Relaxed crystal structures

MnFe3 (P4/mmm), relaxed in r2SCAN:
{"group": "P4/mmm", "cell": {"a": 2.881, "c": 5.852}, "sites": [["Mn", "1a", 0, 0, 0], ["Fe", "1b", 0, 0, 0.5], ["Fe", "2h", 0.5, 0.5, 0.2597]]}

Mn5Co3 (Im-3m), relaxed in r2SCAN:
{"group": "Im-3m", "cell": {"a": 5.798}, "sites": [["Mn", "2a", 0, 0, 0], ["Mn", "8c", 0.25, 0.25, 0.25], ["Co", "6b", 0, 0.5, 0.5]]}
